Relaxed structures from a DFT study of interstitial O at the coincidence interface of Si-terminated NiSi2(111) with Ta-terminated WC-type TaN(0001)

They can include metastable forms and reference structures, such as a clean host or a free molecule. Learned potentials proposed many of the starting structures, and made any amorphous part.

A periodic cell (N36Ni35OSi70Ta48), relaxed in r2SCAN with the first 45 atoms held:
190
Lattice="9.52 3.2978 0 -7.616 6.5957 0 0 0 26.9676" pbc="T T T"
Si 3.81 4.396 0.139
N -1.902 5.495 21.661
N 4.791 1.666 21.769
N 1.925 2.19 21.811
N -0.964 2.732 21.757
N 6.663 3.867 21.811
N 0.955 4.912 21.769
N -4.764 6.065 21.757
N -7.614 6.595 21.839
N 5.684 6.611 21.769
N 2.842 7.132 21.811
N 0.023 7.69 21.757
N 3.81 4.396 21.869
Ta -2.245 3.911 23.131
Ta -0.358 5.991 23.131
Ta -3.103 6.585 23.131
Ta 6.404 2.234 23.228
Ta 0.64 3.231 23.228
Ta 4.386 7.724 23.228
Ta -1.256 1.156 23.312
Ta -5.983 7.106 23.312
Ta 1.533 8.225 23.312
Ta 3.572 2.708 23.351
Ta 5.392 5.034 23.351
Ta 2.467 5.447 23.351
Si -1.953 3.098 25.421
Si 5.538 3.337 25.393
Si 2.029 3.43 25.393
Si 3.864 6.422 25.393
Si -7.614 6.595 25.382
Si -3.953 6.738 25.421
Si 0.2 6.65 25.421
Ni -1.902 5.495 25.767
Ni 0.037 2.178 26.053
Ni -5.744 5.476 26.053
Ni 0.002 8.833 26.053
Ni 3.757 2.24 26.371
Ni 5.704 5.428 26.371
Ni 1.97 5.52 26.371
Si -3.798 4.416 26.811
Si -0.019 4.393 26.811
Si -1.889 7.677 26.811
Si 1.878 1.098 26.934
Si 7.633 4.372 26.934
Si 1.92 7.719 26.934
Si -1.902 5.5 1.296
Si 0.001 2.199 1.435
Si -5.714 5.503 1.437
Si 0.008 8.797 1.435
Si 3.802 2.219 1.628
Si 1.926 5.495 1.628
Si 5.701 5.484 1.627
Ni -0.044 4.381 2.238
Ni -3.801 4.452 2.231
Ni -1.86 7.67 2.232
Ni 1.868 1.081 2.303
Ni 7.657 4.382 2.297
Ni 1.905 7.738 2.301
Ni 3.811 4.399 2.451
Si -1.927 3.303 3.046
Si -3.792 6.622 3.045
Si 0.001 0.002 3.12
Si 1.877 3.294 3.072
Si 5.741 3.281 3.065
Si 0.013 6.58 3.052
Si 3.819 6.63 3.067
Si 1.891 1.097 4.63
Si -3.808 4.444 4.583
Si -0.03 4.386 4.59
Si 7.636 4.4 4.623
Si -1.865 7.686 4.583
Si 1.904 7.714 4.629
Si 3.812 4.401 4.702
Ni -1.952 3.303 5.381
Ni 1.885 3.301 5.391
Ni 5.739 3.291 5.38
Ni 0.026 6.569 5.391
Ni 3.819 6.621 5.382
Ni -3.784 6.65 5.378
Ni -0.002 0.001 5.466
Si -0.026 2.232 6.156
Si 3.818 2.234 6.196
Si -5.67 5.511 6.155
Si -1.905 5.505 6.18
Si 1.925 5.497 6.197
Si 5.695 5.491 6.2
Si -0.012 8.767 6.179
Si -1.938 3.323 7.735
Si 1.898 3.327 7.731
Si 5.713 3.295 7.724
Si -3.765 6.628 7.732
Si -0.01 6.569 7.746
Si 3.83 6.602 7.725
Si 9.516 3.3 7.763
Ni -0.013 2.256 8.44
Ni -5.648 5.484 8.436
Ni 3.833 2.261 8.524
Ni -1.909 5.498 8.473
Ni 1.93 5.491 8.527
Ni 5.676 5.489 8.533
Ni -0.054 8.765 8.481
Si 1.913 1.105 9.131
Si 7.625 4.401 9.183
Si 1.904 7.725 9.169
Si -3.72 4.408 9.444
Si 3.8 4.417 9.419
Si -0.05 4.461 9.406
Si -1.939 7.611 9.451
Si 0.023 2.249 10.742
Si -5.665 5.468 10.733
Si -0.068 8.782 10.805
Si 3.833 2.245 10.89
Si 1.916 5.507 10.879
Si 5.693 5.49 10.893
Ni 1.901 1.111 11.34
Ni 7.67 4.356 11.408
Ni 1.916 7.808 11.392
Ni -3.867 4.285 11.822
Ni 0.082 4.408 11.76
Ni -1.969 7.737 11.823
Ni 3.76 4.446 11.854
Si 0.104 0.074 12.243
Si 0.179 6.772 12.292
Si -1.718 3.016 12.375
Si 1.912 3.146 12.417
Si 5.714 3.394 12.362
Si -4.183 6.54 12.388
Si -1.926 5.473 12.466
Si 3.591 6.692 12.473
O 0.3 9.257 13.804
Ta 1.579 0.582 14.43
Ta -1.27 1.21 14.447
Ta 1.744 8.069 14.378
Ta 5.372 4.949 14.54
Ta 6.215 2.166 14.593
Ta 3.481 2.769 14.564
Ta 0.6 3.332 14.584
Ta -2.276 3.876 14.634
Ta -4.987 4.431 14.585
Ta 2.562 5.4 14.556
Ta -0.292 5.993 14.609
Ta -3.143 6.646 14.626
N -7.589 6.6 15.928
N 1.901 2.216 15.992
N -0.976 2.737 16.03
N 6.638 3.85 15.993
N 3.819 4.386 16.038
N -4.763 6.074 16.022
N 2.888 7.117 15.984
N 0.018 7.663 16.009
N 4.741 1.659 16.09
N 0.97 4.934 16.058
N -1.904 5.502 16.078
N 5.7 6.585 16.064
Ta 1.579 0.55 17.422
Ta 8.252 4.385 17.42
Ta 1.595 8.243 17.402
Ta 3.483 2.748 17.474
Ta 0.632 3.291 17.461
Ta -2.224 3.844 17.474
Ta 5.395 4.941 17.464
Ta 2.548 5.493 17.465
Ta -0.308 6.045 17.463
Ta -3.18 6.601 17.475
Ta 4.44 7.696 17.459
Ta -1.26 8.793 17.455
N 4.762 1.661 18.909
N 1.905 2.192 18.908
N -0.95 2.73 18.895
N 6.67 3.85 18.902
N 3.811 4.395 18.924
N 0.966 4.938 18.905
N -1.903 5.497 18.891
N -4.775 6.049 18.897
N 5.701 6.587 18.906
N 2.851 7.144 18.899
N 0.017 7.703 18.886
N 1.904 9.89 18.883
Ta 6.359 2.209 20.347
Ta 0.642 3.283 20.35
Ta -2.227 3.836 20.317
Ta -0.303 6.044 20.314
Ta -3.177 6.606 20.318
Ta 4.429 7.695 20.348
Ta 1.583 0.551 20.358
Ta 3.497 2.753 20.384
Ta 8.251 4.39 20.357
Ta 5.389 4.946 20.381
Ta 2.543 5.489 20.381
Ta 1.594 8.244 20.353

A periodic cell (N36Ni35OSi70Ta48), relaxed in r2SCAN with the first 45 atoms held:
190
Lattice="9.52 3.2978 0 -7.616 6.5957 0 0 0 26.9676" pbc="T T T"
Si 3.81 4.396 0.139
N -1.902 5.495 21.661
N 4.791 1.666 21.769
N 1.925 2.19 21.811
N -0.964 2.732 21.757
N 6.663 3.867 21.811
N 0.955 4.912 21.769
N -4.764 6.065 21.757
N -7.614 6.595 21.839
N 5.684 6.611 21.769
N 2.842 7.132 21.811
N 0.023 7.69 21.757
N 3.81 4.396 21.869
Ta -2.245 3.911 23.131
Ta -0.358 5.991 23.131
Ta -3.103 6.585 23.131
Ta 6.404 2.234 23.228
Ta 0.64 3.231 23.228
Ta 4.386 7.724 23.228
Ta -1.256 1.156 23.312
Ta -5.983 7.106 23.312
Ta 1.533 8.225 23.312
Ta 3.572 2.708 23.351
Ta 5.392 5.034 23.351
Ta 2.467 5.447 23.351
Si -1.953 3.098 25.421
Si 5.538 3.337 25.393
Si 2.029 3.43 25.393
Si 3.864 6.422 25.393
Si -7.614 6.595 25.382
Si -3.953 6.738 25.421
Si 0.2 6.65 25.421
Ni -1.902 5.495 25.767
Ni 0.037 2.178 26.053
Ni -5.744 5.476 26.053
Ni 0.002 8.833 26.053
Ni 3.757 2.24 26.371
Ni 5.704 5.428 26.371
Ni 1.97 5.52 26.371
Si -3.798 4.416 26.811
Si -0.019 4.393 26.811
Si -1.889 7.677 26.811
Si 1.878 1.098 26.934
Si 7.633 4.372 26.934
Si 1.92 7.719 26.934
Si -1.905 5.486 1.287
Si 0 2.185 1.436
Si -5.717 5.49 1.433
Si 0.005 8.785 1.431
Si 3.805 2.204 1.622
Si 1.921 5.478 1.622
Si 5.696 5.474 1.622
Ni -3.805 4.44 2.227
Ni -0.05 4.366 2.231
Ni -1.859 7.65 2.224
Ni 1.876 1.064 2.296
Ni 7.647 4.371 2.284
Ni 1.901 7.717 2.291
Ni 3.809 4.384 2.439
Si -1.932 3.289 3.038
Si 5.735 3.259 3.048
Si -3.787 6.603 3.044
Si 0.011 6.56 3.047
Si 1.875 3.278 3.051
Si 3.816 6.612 3.053
Si 1.899 9.879 3.08
Si 1.896 1.069 4.615
Si -3.813 4.42 4.575
Si -0.04 4.361 4.578
Si 7.616 4.375 4.601
Si -1.866 7.649 4.573
Si 1.899 7.683 4.611
Si 3.806 4.372 4.683
Ni 5.723 3.248 5.352
Ni -1.965 3.274 5.371
Ni 1.879 3.274 5.355
Ni 0.027 6.537 5.39
Ni -3.776 6.617 5.39
Ni 3.815 6.588 5.366
Ni 1.885 9.873 5.397
Si -0.029 2.2 6.103
Si -5.695 5.487 6.093
Si -0.016 8.745 6.147
Si 3.8 2.205 6.182
Si 5.687 5.443 6.175
Si -1.896 5.467 6.189
Si 1.926 5.457 6.19
Si 5.684 3.24 7.692
Si -1.947 3.285 7.721
Si 1.895 3.297 7.691
Si -0.004 6.538 7.745
Si -3.757 6.574 7.743
Si 3.827 6.559 7.699
Si 1.883 9.865 7.687
Ni -5.699 5.46 8.346
Ni -0.007 2.2 8.36
Ni -0.048 8.761 8.438
Ni 3.796 2.212 8.507
Ni 1.952 5.447 8.526
Ni 5.655 5.412 8.487
Ni -1.883 5.452 8.502
Si 1.907 1.041 9.131
Si 1.887 7.692 9.141
Si 7.62 4.395 9.183
Si -3.799 4.366 9.292
Si -1.942 7.613 9.407
Si 3.795 4.348 9.476
Si -0.008 4.429 9.475
Si 0.051 2.159 10.591
Si -5.748 5.471 10.624
Si -0.033 8.872 10.724
Si 3.78 2.196 10.886
Si 5.616 5.417 10.869
Si 1.93 5.546 10.865
Ni 1.833 1.036 11.375
Ni 7.687 4.442 11.44
Ni 1.886 7.806 11.358
Ni -4.097 4.273 11.543
Ni -1.908 7.884 11.703
Ni 3.725 4.35 11.947
O -2.219 4.159 12.276
Si 1.891 9.879 12.342
Si 5.846 3.447 12.428
Ni 0.493 4.74 12.369
Si 3.602 6.648 12.415
Si -1 2.93 12.55
Si 1.939 2.988 12.485
Si -4.369 6.317 12.505
Si 0.151 7.086 12.467
Si -1.857 5.807 12.597
Ta 1.605 0.613 14.442
Ta 8.194 4.39 14.449
Ta 5.351 4.97 14.542
Ta 2.534 5.452 14.532
Ta 1.62 8.218 14.465
Ta 3.54 2.768 14.576
Ta 0.593 3.302 14.634
Ta -2.296 3.879 14.614
Ta -5.054 4.433 14.567
Ta -1.253 8.742 14.571
Ta -0.287 5.989 14.68
Ta -3.14 6.66 14.658
N 0.004 0.006 15.934
N 1.926 2.209 16.018
N -0.995 2.744 16.019
N -3.809 3.307 16.046
N 6.644 3.843 15.984
N 3.81 4.402 16.027
N -4.768 6.082 16.015
N 2.872 7.131 15.989
N 0.035 7.693 16.031
N 4.781 1.68 16.076
N 0.971 4.931 16.073
N -1.91 5.488 16.085
Ta 1.583 0.557 17.433
Ta 8.25 4.393 17.428
Ta 1.599 8.251 17.432
Ta 6.361 2.206 17.463
Ta 3.494 2.756 17.475
Ta 0.636 3.291 17.474
Ta -2.228 3.842 17.476
Ta -5.082 4.405 17.454
Ta 5.396 4.947 17.46
Ta 2.548 5.5 17.466
Ta -0.307 6.047 17.486
Ta -3.174 6.606 17.48
N 0.002 0.002 18.893
N 4.766 1.667 18.91
N 1.911 2.195 18.911
N -0.951 2.732 18.899
N 6.669 3.856 18.904
N 3.812 4.401 18.924
N 0.969 4.939 18.911
N -1.903 5.497 18.895
N -4.774 6.053 18.896
N 5.699 6.591 18.905
N 2.854 7.147 18.905
N 0.017 7.707 18.9
Ta -2.228 3.838 20.32
Ta -0.302 6.045 20.322
Ta -3.176 6.608 20.32
Ta 4.43 7.698 20.35
Ta 1.585 0.553 20.363
Ta 6.359 2.212 20.352
Ta 3.498 2.756 20.385
Ta 0.643 3.284 20.354
Ta 8.251 4.392 20.361
Ta 5.389 4.949 20.382
Ta 2.545 5.49 20.384
Ta 1.595 8.247 20.362

A slab (N36Ni35OSi70Ta48), relaxed in r2SCAN with the first 45 atoms held:
190
Lattice="9.52 3.2978 0 -7.616 6.5957 0 0 0 37.73" pbc="T T F"
N -1.901 5.497 13.609
N 4.792 1.668 13.718
N -0.963 2.733 13.705
N 0.956 4.913 13.718
N -4.764 6.067 13.705
N 5.685 6.612 13.718
N 0.023 7.691 13.705
N 0.003 0 13.788
N 1.926 2.192 13.76
N 6.664 3.868 13.76
N 3.811 4.398 13.818
N 2.843 7.133 13.76
Ta -2.244 3.912 15.079
Ta -0.357 5.992 15.079
Ta -3.102 6.586 15.079
Ta 6.405 2.235 15.177
Ta 0.641 3.232 15.177
Ta 4.386 7.726 15.177
Ta -1.255 1.158 15.26
Ta 3.573 2.709 15.299
Ta 5.392 5.036 15.299
Ta 2.468 5.448 15.299
Ta -5.982 7.107 15.26
Ta 1.534 8.226 15.26
Si 0.003 0 17.331
Si 5.538 3.339 17.341
Si 2.03 3.431 17.341
Si 3.864 6.423 17.341
Si -1.952 3.1 17.37
Si -3.952 6.74 17.37
Si 0.2 6.652 17.37
Ni -1.901 5.497 17.716
Ni 0.037 2.179 18.001
Ni -5.744 5.477 18.001
Ni 0.003 8.835 18.001
Ni 3.757 2.242 18.319
Ni 5.705 5.429 18.319
Ni 1.97 5.522 18.319
Si -3.797 4.417 18.76
Si -0.018 4.395 18.76
Si -1.888 7.679 18.76
Si 1.878 1.1 18.882
Si 7.633 4.373 18.882
Si 1.921 7.72 18.882
Si 3.811 4.398 19.055
O 4.761 1.658 5.313
Ta 1.562 0.543 6.521
Ta -1.269 1.1 6.509
Ta 6.351 2.2 6.49
Ta 3.493 2.751 6.495
Ta 0.638 3.296 6.507
Ta -2.219 3.848 6.5
Ta -5.077 4.399 6.507
Ta 5.402 4.974 6.522
Ta 2.546 5.498 6.511
Ta -0.291 6.029 6.512
Ta -3.172 6.597 6.483
Ta 1.59 8.245 6.51
N 0.01 0.004 7.982
N 4.762 1.653 7.971
N 1.908 2.207 7.982
N -0.948 2.747 7.976
N 6.673 3.846 7.982
N 3.803 4.397 7.985
N 0.953 4.951 7.976
N -1.908 5.493 7.967
N -4.755 6.041 7.976
N 5.71 6.587 7.977
N 2.858 7.145 7.982
N 0.008 7.705 7.976
Ta 1.593 0.553 9.403
Ta -1.264 1.099 9.403
Ta 6.354 2.203 9.396
Ta 3.491 2.753 9.406
Ta 0.638 3.299 9.398
Ta -2.221 3.844 9.384
Ta 5.394 4.942 9.407
Ta 2.541 5.497 9.407
Ta -0.316 6.05 9.384
Ta -3.172 6.595 9.383
Ta 4.443 7.693 9.398
Ta 1.592 8.247 9.403
N 4.764 1.659 10.843
N -0.948 2.742 10.841
N 0.961 4.943 10.845
N -1.902 5.497 10.819
N -4.763 6.049 10.843
N 5.705 6.591 10.845
N 0.008 7.702 10.843
N 0.005 0.002 10.862
N 1.912 2.199 10.859
N 6.667 3.853 10.859
N 3.81 4.397 10.87
N 2.855 7.143 10.857
Ta 1.588 0.554 12.315
Ta 6.357 2.21 12.295
Ta 3.499 2.755 12.327
Ta 0.643 3.287 12.296
Ta -2.226 3.84 12.257
Ta 8.251 4.394 12.315
Ta 5.39 4.949 12.328
Ta 2.543 5.489 12.328
Ta -0.305 6.044 12.257
Ta -3.173 6.607 12.256
Ta 4.433 7.697 12.296
Ta 1.594 8.245 12.315
Si -1.9 5.498 20.215
Si 0.003 2.198 20.358
Si -5.709 5.5 20.358
Si 0.007 8.795 20.358
Si 3.804 2.222 20.546
Si 1.932 5.494 20.547
Si 5.701 5.479 20.547
Ni -3.796 4.44 21.149
Ni -1.867 7.669 21.149
Ni 1.875 1.081 21.219
Ni -0.036 4.383 21.15
Ni 7.653 4.38 21.219
Ni 1.908 7.734 21.22
Ni 3.812 4.398 21.388
Si 0.004 0.001 22.036
Si -1.916 3.301 21.971
Si 1.874 3.288 21.999
Si 5.741 3.274 21.999
Si -3.794 6.609 21.97
Si 0.009 6.582 21.971
Si 3.821 6.631 22
Si 1.896 1.088 23.549
Si -3.797 4.424 23.507
Si -0.019 4.392 23.507
Si 7.639 4.395 23.55
Si -1.88 7.68 23.506
Si 3.813 4.4 23.645
Si 1.904 7.715 23.551
Ni -1.917 3.3 24.313
Ni 1.876 3.29 24.33
Ni 5.741 3.278 24.329
Ni -3.796 6.614 24.312
Ni 0.013 6.583 24.313
Ni 3.819 6.631 24.331
Ni 0.004 0.003 24.374
Si -0.018 2.203 25.127
Si 3.807 2.206 25.105
Si -5.699 5.516 25.127
Si -1.902 5.5 25.102
Si 1.911 5.499 25.106
Si 5.712 5.495 25.106
Si 0.011 8.779 25.127
Si 0.003 0.003 26.686
Si -1.905 3.302 26.651
Si 1.894 3.297 26.664
Si 5.724 3.291 26.663
Si -3.802 6.602 26.65
Si 0.004 6.594 26.651
Si 3.814 6.611 26.664
Ni 3.808 2.203 27.435
Ni -1.902 5.499 27.434
Ni 1.91 5.5 27.435
Ni 5.714 5.495 27.436
Ni -0.008 2.205 27.457
Ni -5.701 5.507 27.456
Ni 0.005 8.785 27.456
Si 1.904 1.107 28.231
Si -3.802 4.397 28.226
Si 0.002 4.403 28.226
Si 3.81 4.399 28.222
Si 7.615 4.393 28.231
Si -1.905 7.694 28.226
Si 1.913 7.696 28.23
Si 0.002 2.199 29.818
Si 3.813 2.197 29.807
Si -5.702 5.498 29.817
Si -1.898 5.495 29.806
Si 1.911 5.496 29.806
Si 5.719 5.494 29.807
Si 0.007 8.789 29.817
Ni 1.909 1.102 30.514
Ni -3.799 4.394 30.509
Ni 0.006 4.4 30.51
Ni 3.814 4.396 30.506
Ni 7.619 4.394 30.514
Ni -1.901 7.692 30.509
Ni 1.914 7.693 30.513
Si -1.897 3.297 31.226
Si 1.91 3.301 31.221
Si 5.715 3.295 31.221
Si -7.61 6.595 31.226
Si -3.803 6.594 31.226
Si 0.006 6.597 31.226
Si 3.817 6.594 31.22

A slab (N36Ni35OSi70Ta48), relaxed in r2SCAN with the first 45 atoms held:
190
Lattice="9.52 3.2978 0 -7.616 6.5957 0 0 0 37.73" pbc="T T F"
N -1.901 5.497 13.609
N 4.792 1.668 13.718
N -0.963 2.733 13.705
N 0.956 4.913 13.718
N -4.764 6.067 13.705
N 5.685 6.612 13.718
N 0.023 7.691 13.705
N 0.003 0 13.788
N 1.926 2.192 13.76
N 6.664 3.868 13.76
N 3.811 4.398 13.818
N 2.843 7.133 13.76
Ta -2.244 3.912 15.079
Ta -0.357 5.992 15.079
Ta -3.102 6.586 15.079
Ta 6.405 2.235 15.177
Ta 0.641 3.232 15.177
Ta 4.386 7.726 15.177
Ta -1.255 1.158 15.26
Ta 3.573 2.709 15.299
Ta 5.392 5.036 15.299
Ta 2.468 5.448 15.299
Ta -5.982 7.107 15.26
Ta 1.534 8.226 15.26
Si 0.003 0 17.331
Si 5.538 3.339 17.341
Si 2.03 3.431 17.341
Si 3.864 6.423 17.341
Si -1.952 3.1 17.37
Si -3.952 6.74 17.37
Si 0.2 6.652 17.37
Ni -1.901 5.497 17.716
Ni 0.037 2.179 18.001
Ni -5.744 5.477 18.001
Ni 0.003 8.835 18.001
Ni 3.757 2.242 18.319
Ni 5.705 5.429 18.319
Ni 1.97 5.522 18.319
Si -3.797 4.417 18.76
Si -0.018 4.395 18.76
Si -1.888 7.679 18.76
Si 1.878 1.1 18.882
Si 7.633 4.373 18.882
Si 1.921 7.72 18.882
Si 3.811 4.398 19.055
O -1.903 5.502 5.306
Ta 1.588 0.55 6.509
Ta -1.266 1.1 6.51
Ta 6.355 2.228 6.518
Ta 3.495 2.751 6.511
Ta 0.659 3.28 6.519
Ta -2.219 3.847 6.484
Ta 5.396 4.949 6.511
Ta 2.542 5.496 6.512
Ta -0.313 6.047 6.484
Ta -3.172 6.598 6.484
Ta 4.418 7.687 6.519
Ta 1.588 8.247 6.509
N 0.002 0.001 7.982
N 4.755 1.653 7.977
N 1.903 2.204 7.981
N -0.955 2.743 7.976
N 6.665 3.842 7.982
N 3.811 4.398 7.986
N 0.962 4.953 7.977
N -1.901 5.497 7.962
N -4.761 6.055 7.976
N 5.716 6.588 7.976
N 2.865 7.148 7.982
N 0.011 7.694 7.975
Ta 1.587 0.553 9.403
Ta -1.268 1.097 9.403
Ta 3.492 2.752 9.407
Ta 0.635 3.3 9.397
Ta -2.221 3.843 9.383
Ta -5.073 4.399 9.397
Ta 5.396 4.945 9.407
Ta 2.545 5.497 9.407
Ta -0.309 6.048 9.383
Ta -3.174 6.601 9.383
Ta 1.592 8.246 9.403
Ta -1.267 8.793 9.397
N 4.763 1.659 10.845
N -0.949 2.742 10.843
N 0.963 4.943 10.845
N -1.901 5.497 10.817
N -4.764 6.05 10.843
N 5.707 6.592 10.845
N 0.009 7.699 10.843
N 0.003 0.001 10.86
N 1.91 2.199 10.859
N 6.666 3.852 10.859
N 3.811 4.398 10.868
N 2.857 7.143 10.859
Ta 1.588 0.555 12.315
Ta 6.357 2.209 12.296
Ta 3.499 2.755 12.328
Ta 0.643 3.287 12.296
Ta -2.226 3.841 12.256
Ta 8.251 4.394 12.315
Ta 5.39 4.949 12.328
Ta 2.544 5.49 12.328
Ta -0.305 6.044 12.256
Ta -3.173 6.607 12.256
Ta 4.433 7.697 12.296
Ta 1.594 8.245 12.315
Si -1.899 5.497 20.214
Si 0.003 2.197 20.357
Si -5.708 5.499 20.357
Si 0.008 8.794 20.357
Si 3.804 2.221 20.546
Si 1.932 5.493 20.546
Si 5.702 5.478 20.546
Ni -3.796 4.439 21.148
Ni -0.036 4.382 21.149
Ni -1.866 7.667 21.147
Ni 1.876 1.079 21.218
Ni 7.654 4.378 21.218
Ni 1.908 7.733 21.219
Ni 3.812 4.396 21.387
Si -1.915 3.3 21.969
Si 1.874 3.287 21.997
Si 5.742 3.272 21.997
Si -7.612 6.595 22.034
Si -3.793 6.607 21.968
Si 0.01 6.58 21.968
Si 3.821 6.629 21.997
Si 1.897 1.086 23.547
Si -3.796 4.422 23.505
Si -0.018 4.389 23.505
Si 7.64 4.393 23.548
Si -1.879 7.678 23.504
Si 1.905 7.713 23.549
Si 3.814 4.397 23.642
Ni -1.916 3.297 24.31
Ni 1.877 3.287 24.327
Ni 5.742 3.275 24.327
Ni -3.795 6.611 24.309
Ni 0.015 6.581 24.31
Ni 3.82 6.628 24.328
Ni -7.611 6.596 24.371
Si -0.016 2.2 25.124
Si 3.809 2.203 25.102
Si -5.697 5.513 25.123
Si -1.901 5.497 25.098
Si 1.913 5.496 25.102
Si 5.714 5.492 25.102
Si 0.012 8.776 25.123
Si -1.904 3.298 26.648
Si -3.801 6.598 26.647
Si 0.005 6.591 26.647
Si 1.896 3.294 26.66
Si 5.725 3.287 26.66
Si -7.612 6.595 26.682
Si 3.816 6.607 26.661
Ni 3.809 2.2 27.431
Ni -1.9 5.495 27.43
Ni 1.912 5.497 27.431
Ni 5.716 5.491 27.431
Ni -0.007 2.201 27.453
Ni -5.699 5.503 27.452
Ni 0.007 8.781 27.452
Si 1.905 1.104 28.227
Si -3.8 4.394 28.222
Si 0.003 4.399 28.222
Si 3.812 4.395 28.218
Si 7.616 4.389 28.227
Si -1.903 7.691 28.222
Si 1.915 7.693 28.226
Si 0.004 2.195 29.814
Si 3.815 2.193 29.803
Si -5.7 5.494 29.813
Si -1.896 5.491 29.802
Si 1.912 5.492 29.803
Si 5.721 5.49 29.803
Si 0.009 8.785 29.813
Ni 1.911 1.098 30.51
Ni -3.797 4.39 30.505
Ni 0.008 4.396 30.506
Ni 3.816 4.392 30.502
Ni 7.621 4.389 30.51
Ni -1.899 7.689 30.506
Ni 1.915 7.689 30.509
Si -1.895 3.293 31.222
Si 1.912 3.297 31.217
Si 5.717 3.292 31.217
Si -7.608 6.591 31.222
Si -3.801 6.59 31.222
Si 0.008 6.593 31.222
Si 3.819 6.59 31.216
